Relaxed structures from a DFT study of these cases:
- the Σ11 (113)[1-10] symmetric tilt grain boundary in fcc Cu; pulled along its normal at 0 K with the lateral lattice held, 22-site bicrystal 2.5 Å across at its narrowest with boundaries 12 Å apart
- a perfect crystal of fcc Cu; pulled normal to (113) at 0 K with the lateral lattice held and no shear, in its smallest cell

They can include metastable forms, forms that only their symmetry keeps from distorting, and reference structures, such as a clean host or a free molecule. Many lattices were held, and may come from another functional. Learned potentials proposed many of the starting structures, and made any amorphous part.

A periodic cell (22 Cu atoms), relaxed in RPBE with the lattice held, which leaves a tensile stress of 17.6 GPa along z:
22
Lattice="2.6022 0 0 1.3011 4.3153 0 0 0 29.7098" pbc="T T T"
Cu 1.953 0.364 1.486
Cu 1.954 2.691 2.794
Cu 0.649 0.685 4.112
Cu 3.251 2.996 5.445
Cu 1.949 1 6.771
Cu 1.943 3.321 8.094
Cu 0.643 1.326 9.414
Cu 3.241 3.639 10.747
Cu 1.939 1.635 12.066
Cu 1.935 3.963 13.379
Cu 0.631 2.059 14.866
Cu 1.935 3.97 16.325
Cu 1.936 1.641 17.626
Cu 3.238 3.643 18.954
Cu 0.64 1.328 20.286
Cu 1.943 3.325 21.606
Cu 1.947 1.005 22.93
Cu 3.248 3.001 24.251
Cu 0.652 0.687 25.586
Cu 1.952 2.692 26.905
Cu 1.953 0.364 28.214
Cu 3.259 2.265 29.701

A periodic cell (1 Cu atom), relaxed in r2SCAN with the lattice held, which leaves a tensile stress of 0.9 GPa along z:
1
Lattice="-2.5334 0 0 1.2667 -0.3819 -2.1605 1.2667 -1.9096 1.0803" pbc="T T T"
Cu 0 0 0

A periodic cell (1 Cu atom), relaxed in r2SCAN with the lattice held, which leaves a tensile stress of 6.9 GPa along z:
1
Lattice="-2.5334 0 0 1.2667 -0.3819 -2.2253 1.2667 -1.9096 1.1127" pbc="T T T"
Cu 0 0 0

A periodic cell (1 Cu atom), relaxed in r2SCAN with the lattice held, which leaves a tensile stress of 11.6 GPa along z:
1
Lattice="-2.5334 0 0 1.2667 -0.3819 -2.2901 1.2667 -1.9096 1.1451" pbc="T T T"
Cu 0 0 0

A periodic cell (1 Cu atom), relaxed in r2SCAN with the lattice held, which leaves a tensile stress of 15.4 GPa along z:
1
Lattice="-2.5334 0 0 1.2667 -0.3819 -2.355 1.2667 -1.9096 1.1775" pbc="T T T"
Cu 0 0 0

A periodic cell (1 Cu atom), relaxed in r2SCAN with the lattice held, which leaves a tensile stress of 18.3 GPa along z:
1
Lattice="-2.5334 0 0 1.2667 -0.3819 -2.4198 1.2667 -1.9096 1.2099" pbc="T T T"
Cu 0 0 0

A periodic cell (1 Cu atom), relaxed in r2SCAN with the lattice held, which leaves a tensile stress of 20.5 GPa along z:
1
Lattice="-2.5334 0 0 1.2667 -0.3819 -2.4846 1.2667 -1.9096 1.2423" pbc="T T T"
Cu 0 0 0

A periodic cell (1 Cu atom), relaxed in r2SCAN with the lattice held, which leaves a tensile stress of 22.1 GPa along z:
1
Lattice="-2.5334 0 0 1.2667 -0.3819 -2.5494 1.2667 -1.9096 1.2747" pbc="T T T"
Cu 0 0 0

A periodic cell (1 Cu atom), relaxed in r2SCAN with the lattice held, which leaves a tensile stress of 23.1 GPa along z:
1
Lattice="-2.5334 0 0 1.2667 -0.3819 -2.6142 1.2667 -1.9096 1.3071" pbc="T T T"
Cu 0 0 0

A periodic cell (1 Cu atom), relaxed in r2SCAN with the lattice held, which leaves a tensile stress of 23.6 GPa along z:
1
Lattice="-2.5334 0 0 1.2667 -0.3819 -2.679 1.2667 -1.9096 1.3395" pbc="T T T"
Cu 0 0 0

A periodic cell (1 Cu atom), relaxed in r2SCAN with the lattice held, which leaves a tensile stress of 23.7 GPa along z:
1
Lattice="-2.5334 0 0 1.2667 -0.3819 -2.7439 1.2667 -1.9096 1.3719" pbc="T T T"
Cu 0 0 0

A periodic cell (1 Cu atom), relaxed in r2SCAN with the lattice held, which leaves a tensile stress of 23.5 GPa along z:
1
Lattice="-2.5334 0 0 1.2667 -0.3819 -2.8735 1.2667 -1.9096 1.4367" pbc="T T T"
Cu 0 0 0

A periodic cell (1 Cu atom), relaxed in r2SCAN with the lattice held, which leaves a tensile stress of 23.3 GPa along z:
1
Lattice="-2.5334 0 0 1.2667 -0.3819 -2.9383 1.2667 -1.9096 1.4691" pbc="T T T"
Cu 0 0 0

A periodic cell (1 Cu atom), relaxed in r2SCAN with the lattice held, which leaves a tensile stress of 23.7 GPa along z:
1
Lattice="-2.5334 0 0 1.2667 -0.3819 -2.7925 1.2667 -1.9096 1.3962" pbc="T T T"
Cu 0 0 0

A periodic cell (1 Cu atom), relaxed in PBEsol with the lattice held, which leaves a tensile stress of 0.9 GPa along z:
1
Lattice="-2.5238 0 0 1.2619 -0.3805 -2.1523 1.2619 -1.9024 1.0762" pbc="T T T"
Cu 0 0 0

A periodic cell (1 Cu atom), relaxed in PBEsol with the lattice held, which leaves a tensile stress of 7.0 GPa along z:
1
Lattice="-2.5238 0 0 1.2619 -0.3805 -2.2169 1.2619 -1.9024 1.1084" pbc="T T T"
Cu 0 0 0

A periodic cell (1 Cu atom), relaxed in PBEsol with the lattice held, which leaves a tensile stress of 11.9 GPa along z:
1
Lattice="-2.5238 0 0 1.2619 -0.3805 -2.2815 1.2619 -1.9024 1.1407" pbc="T T T"
Cu 0 0 0

A periodic cell (1 Cu atom), relaxed in PBEsol with the lattice held, which leaves a tensile stress of 15.8 GPa along z:
1
Lattice="-2.5238 0 0 1.2619 -0.3805 -2.346 1.2619 -1.9024 1.173" pbc="T T T"
Cu 0 0 0

A periodic cell (1 Cu atom), relaxed in PBEsol with the lattice held, which leaves a tensile stress of 18.8 GPa along z:
1
Lattice="-2.5238 0 0 1.2619 -0.3805 -2.4106 1.2619 -1.9024 1.2053" pbc="T T T"
Cu 0 0 0

A periodic cell (1 Cu atom), relaxed in PBEsol with the lattice held, which leaves a tensile stress of 21.1 GPa along z:
1
Lattice="-2.5238 0 0 1.2619 -0.3805 -2.4752 1.2619 -1.9024 1.2376" pbc="T T T"
Cu 0 0 0

A periodic cell (1 Cu atom), relaxed in PBEsol with the lattice held, which leaves a tensile stress of 22.8 GPa along z:
1
Lattice="-2.5238 0 0 1.2619 -0.3805 -2.5397 1.2619 -1.9024 1.2699" pbc="T T T"
Cu 0 0 0

A periodic cell (1 Cu atom), relaxed in PBEsol with the lattice held, which leaves a tensile stress of 23.8 GPa along z:
1
Lattice="-2.5238 0 0 1.2619 -0.3805 -2.6043 1.2619 -1.9024 1.3022" pbc="T T T"
Cu 0 0 0

A periodic cell (1 Cu atom), relaxed in PBEsol with the lattice held, which leaves a tensile stress of 24.3 GPa along z:
1
Lattice="-2.5238 0 0 1.2619 -0.3805 -2.6689 1.2619 -1.9024 1.3344" pbc="T T T"
Cu 0 0 0

A periodic cell (1 Cu atom), relaxed in PBEsol with the lattice held, which leaves a tensile stress of 24.6 GPa along z:
1
Lattice="-2.5238 0 0 1.2619 -0.3805 -2.7334 1.2619 -1.9024 1.3667" pbc="T T T"
Cu 0 0 0

A periodic cell (1 Cu atom), relaxed in PBEsol with the lattice held, which leaves a tensile stress of 24.6 GPa along z:
1
Lattice="-2.5238 0 0 1.2619 -0.3805 -2.8626 1.2619 -1.9024 1.4313" pbc="T T T"
Cu 0 0 0
